Relaxed crystal structures

CaCu2V2O8 (P21/c), relaxed in r2SCAN+U:
{"group": "P2_1/c", "cell": {"a": 6.526, "b": 8.666, "c": 12.054, "beta": 96.53}, "sites": [["Ca", "4e", 0.159, 0.1724, 0.4813], ["Cu", "4e", 0.246, 0.6813, 0.8499], ["Cu", "4e", 0.4026, 0.0541, 0.8624], ["V", "4e", 0.0814, 0.0361, 0.1686], ["V", "4e", 0.3899, 0.5951, 0.1384], ["O", "4e", 0.0125, 0.2232, 0.1315], ["O", "4e", 0.113, 0.0911, 0.8818], ["O", "4e", 0.1237, 0.0212, 0.3109], ["O", "4e", 0.1799, 0.5931, 0.0439], ["O", "4e", 0.3048, 0.506, 0.6161], ["O", "4e", 0.3362, 0.6305, 0.2761], ["O", "4e", 0.452, 0.2351, 0.403], ["O", "4e", 0.5171, 0.5884, 0.8715]]}

CaCu2V2O8 (P-1), relaxed in r2SCAN+U:
{"group": "P-1", "cell": {"a": 5.652, "b": 5.323, "c": 6.439, "alpha": 75.55, "beta": 89.94, "gamma": 63.94}, "sites": [["Ca", "1a", 0, 0, 0], ["Cu", "2i", 0.2884, 0.2422, 0.3044], ["V", "2i", 0.3335, 0.4028, 0.7751], ["O", "2i", 0.9181, 0.2553, 0.2982], ["O", "2i", 0.3672, 0.588, 0.2028], ["O", "2i", 0.2665, 0.2269, 0.0146], ["O", "2i", 0.3415, 0.1982, 0.6032]]}

CuCr2O4 (I41/amd), relaxed in HSE06:
{"group": "I4_1/amd", "origin": 2, "cell": {"a": 6.034, "c": 7.749}, "sites": [["Cu", "4a", 0, 0.75, 0.125], ["Cr", "8d", 0, 0, 0.5], ["O", "16h", 0, 0.036, 0.2458]]}
